Relaxed structures: P4132 Ta3Al2C(110) on I4/mmm TiAl3(101)

2 cells of Ta3Al2C(110) on 8 of TiAl3(101), with [1-10] along [11-1]; the film is strained by +3.5% and −1.6% in the plane and −0.2% along its normal. The learned potential PET-MAD placed the film on the substrate, for up to three pairs of terminations. DFT then relaxed up to 6 Å on each side of the interface, with the rest of the substrate held and the rest of the film rigid, and the same atoms of each slab alone.

The interface (Al144C24Ta72Ti32), relaxed in r2SCAN+rVV10:
272
Lattice="-3.8156 9.3611 0 -13.3547 -4.6806 0 0 0 43.2" pbc="T T F"
Al -13.356 -4.346 7.571
Al -15.264 0.334 7.571
Al -11.448 0.334 7.571
Al -7.632 0.334 7.571
Al -3.817 0.334 7.571
Al -13.356 5.015 7.571
Al -9.54 5.015 7.571
Al -5.724 5.015 7.571
Ti -13.356 -1.523 8.36
Ti -9.541 -1.523 8.36
Ti -5.725 -1.523 8.36
Ti -15.264 3.157 8.36
Ti -11.449 3.157 8.36
Ti -7.633 3.157 8.36
Ti -3.817 3.157 8.36
Ti -5.725 7.838 8.36
Al -11.447 -3.459 9.181
Al -13.354 1.221 9.181
Al -9.539 1.221 9.181
Al -5.723 1.221 9.181
Al -1.907 1.221 9.181
Al -11.447 5.902 9.181
Al -7.631 5.902 9.181
Al -3.815 5.902 9.181
Al -11.447 -0.765 10.116
Al -7.631 -0.765 10.116
Al -3.816 -0.765 10.116
Al -13.355 3.916 10.116
Al -9.539 3.916 10.116
Al -5.723 3.916 10.116
Al -1.908 3.916 10.116
Al -3.816 8.596 10.116
Al -13.357 -2.712 10.954
Al -9.541 -2.712 10.954
Al -15.265 1.968 10.954
Al -11.449 1.968 10.954
Al -7.634 1.968 10.954
Al -3.818 1.968 10.954
Al -9.541 6.649 10.954
Al -5.726 6.649 10.954
Ti -13.355 0.017 11.834
Ti -9.539 0.017 11.834
Ti -5.724 0.017 11.834
Ti -1.908 0.017 11.834
Ti -15.263 4.698 11.834
Ti -11.447 4.698 11.834
Ti -7.631 4.698 11.834
Ti -3.816 4.698 11.834
Al -11.447 -1.937 12.692
Al -7.631 -1.937 12.692
Al -13.355 2.744 12.692
Al -9.539 2.744 12.692
Al -5.723 2.744 12.692
Al -1.908 2.744 12.692
Al -7.631 7.424 12.692
Al -3.816 7.424 12.692
Al -13.355 -3.888 13.563
Al -15.262 0.792 13.563
Al -11.447 0.792 13.563
Al -7.631 0.792 13.563
Al -3.816 0.792 13.563
Al -13.355 5.473 13.563
Al -9.539 5.473 13.563
Al -5.723 5.473 13.563
Al -13.355 -1.159 14.434
Al -9.539 -1.159 14.434
Al -5.723 -1.159 14.434
Al -15.262 3.522 14.434
Al -11.447 3.522 14.434
Al -7.631 3.522 14.434
Al -3.816 3.522 14.434
Al -5.723 8.202 14.434
Ti -11.442 -3.102 15.343
Ti -13.34 1.576 15.329
Ti -9.536 1.554 15.297
Ti -5.738 1.577 15.294
Ti -1.891 1.583 15.301
Ti -11.438 6.238 15.319
Ti -7.658 6.262 15.297
Ti -3.841 6.271 15.296
Al -7.615 -0.419 16.14
Al -5.764 4.322 16.13
Al -11.398 -0.382 16.233
Al -3.821 -0.355 16.17
Al -13.328 4.291 16.21
Al -9.549 4.282 16.172
Al -1.904 4.313 16.17
Al -3.841 8.99 16.167
Al -15.312 2.362 17.038
Al -7.663 2.357 17.017
Al -3.806 2.375 16.965
Al -13.347 -2.278 17.108
Al -9.473 -2.336 17.1
Al -11.403 2.368 17.067
Al -9.55 7.01 17.073
Al -5.794 7.076 17.052
Al -3.876 5.134 17.792
Al -13.37 0.429 17.902
Al -5.797 0.389 17.887
Al -15.297 5.065 17.9
Al -7.685 5.086 17.904
Al -9.317 0.341 17.955
Al -1.849 0.426 17.956
Al -11.363 5.031 18.018
Ti -5.718 3.131 18.598
Ti -13.379 3.064 18.768
Ti -2.054 3.191 18.85
Ti -3.951 7.772 18.836
Ti -7.713 7.901 18.782
Ti -11.302 -1.549 18.93
Ti -9.503 3.138 18.902
Ti -7.478 -1.662 18.951
Al -3.814 1.199 19.419
Al -11.177 1.064 19.494
Al -13.403 5.624 19.553
Al -13.206 -3.441 19.681
Al -15.36 1.24 19.683
Al -6.103 6.153 19.725
Al -7.441 1.506 19.759
Al -9.334 5.932 20.021
Al -4.304 4.466 20.242
Al -13.417 -0.51 20.432
Al -15.415 3.862 20.433
Al -7.452 4.072 20.5
Al -5.517 -0.315 20.646
Al -8.712 -0.344 20.854
Al -12.361 2.403 21.148
Al -1.781 1.863 21.159
Al -2.454 -0.7 21.268
Al -11.243 4.699 21.458
Al -4.34 6.809 21.569
Al -9.199 -2.613 21.749
Ta -9.443 2.17 21.725
Ta -4.506 2.294 21.795
Ta -11.184 -0.118 21.954
Ta -2.475 4.343 22.018
Ta -7.386 6.336 22.449
Ta -13.158 -4.49 22.49
Ta -6.46 -2.12 22.487
Ta -13.935 4.135 22.59
Al -6.86 0.843 22.672
Al -13.448 -1.595 22.849
Al -13.653 1.054 22.862
Al -6.98 3.446 22.88
Al -4.395 -0.268 23.26
Al -9.382 4.57 23.343
Al -11.139 -2.633 23.415
C -10.205 1 23.448
Al -15.944 2.222 23.4
C -3.595 3.309 23.481
Ta -8.885 -0.78 23.81
Ta -2.237 1.53 23.81
Ta -11.573 2.744 23.786
Ta -4.896 5.088 23.819
Ta -5.463 7.966 24.049
Ta -12.107 5.664 24.156
C -6.694 6.244 24.547
C -7.098 -1.93 24.58
C -0.437 0.349 24.575
C -13.328 3.914 24.635
Ta -11.713 -0.039 24.725
Ta -8.719 1.981 24.662
Ta -5.076 2.296 24.667
Ta -2.061 4.297 24.743
Ta -8.805 6.824 25.035
Ta -15.47 4.481 25.081
Ta -13.281 -2.382 25.504
Ta -6.61 -0.007 25.469
Ta -13.841 1.962 25.514
Ta -7.177 4.313 25.489
Al -3.716 -0.026 25.815
Al -10.073 4.302 25.849
Al -10.363 -2.346 25.882
C -13.566 -0.21 25.909
C -6.9 2.148 25.905
Al -3.417 6.634 25.865
Al -9.387 -0.049 26.587
Al -11.059 2.018 26.583
Al -2.727 2.252 26.589
Al -4.4 4.343 26.582
Ta -7.514 -2.499 26.703
Ta -0.853 -0.18 26.678
Ta -12.939 4.458 26.72
Ta -6.263 6.799 26.671
Ta -12.114 -0.596 27.51
Ta -15.028 0.209 27.517
Ta -5.436 1.744 27.51
Ta -8.351 2.549 27.517
Al -11.792 -3.573 27.672
Al -5.115 -1.233 27.672
Al -15.341 3.182 27.668
Al -8.664 5.523 27.668
Al -13.016 2.094 28.35
Al -6.339 4.434 28.35
Al -14.124 -2.484 28.352
Al -7.446 -0.143 28.352
C -12.138 5.655 28.365
C -5.461 7.995 28.365
Ta -9.668 -1.935 28.764
Ta -2.99 0.405 28.764
Ta -10.797 3.885 28.76
Ta -4.119 6.226 28.76
Ta -10.234 0.976 29.14
Ta -3.557 3.317 29.14
C -11.43 -0.786 29.599
C -4.752 1.554 29.599
C -9.034 2.731 29.599
Ta -13.634 4.649 29.61
C -2.357 5.072 29.599
Ta -10.64 6.66 29.611
Ta -6.956 6.989 29.61
Ta -3.963 9.001 29.611
Ta -13.568 -0.196 30.037
Ta -6.891 2.145 30.037
Ta -15.201 2.333 30.447
Ta -8.524 4.673 30.447
Ta -11.931 -2.731 30.451
Ta -5.254 -0.391 30.451
Al -8.187 -0.401 30.826
Al -1.51 1.939 30.826
Al -12.271 2.347 30.825
C -15.477 4.481 30.846
Al -5.594 4.687 30.825
C -8.8 6.822 30.846
Al -9.148 -2.689 31.554
Al -2.47 -0.349 31.554
Al -11.319 4.639 31.552
Al -4.642 6.979 31.552
Ta -11.054 -0.201 31.679
Ta -9.402 2.145 31.679
Ta -4.377 2.139 31.679
Ta -2.724 4.486 31.679
Ta -13.123 -4.478 32.471
Ta -6.446 -2.138 32.471
Ta -14.019 4.084 32.466
Ta -7.342 6.424 32.466
Al -13.433 -1.505 32.586
Al -6.756 0.835 32.586
Al -13.702 1.109 32.589
Al -7.024 3.45 32.589
Al -11.11 -2.581 33.282
Al -4.432 -0.24 33.282
Al -16.03 2.186 33.278
Al -9.353 4.526 33.278
C -10.229 0.973 33.38
C -3.552 3.313 33.38
Ta -8.873 -0.789 33.704
Ta -2.196 1.552 33.704
Ta -11.589 2.736 33.707
Ta -4.912 5.076 33.707
Ta -12.141 5.653 34.134
Ta -5.464 7.993 34.134
Ta -11.754 -0.029 34.549
Ta -5.076 2.311 34.549
C -7.17 -1.922 34.644
C -0.492 0.418 34.644
Ta -8.708 1.972 34.551
C -13.301 3.865 34.639
Ta -2.031 4.312 34.551
C -6.624 6.205 34.639
Ta -15.477 4.482 34.888
Ta -8.8 6.822 34.888
Ta -13.247 -2.328 35.21
Ta -6.57 0.013 35.21
Ta -13.888 1.927 35.212
Ta -7.211 4.268 35.212
C -13.568 -0.198 35.626
C -6.891 2.142 35.626
Al -10.414 -2.241 35.705
Al -3.736 0.1 35.705
Al -10.052 4.185 35.703
Al -3.374 6.525 35.703
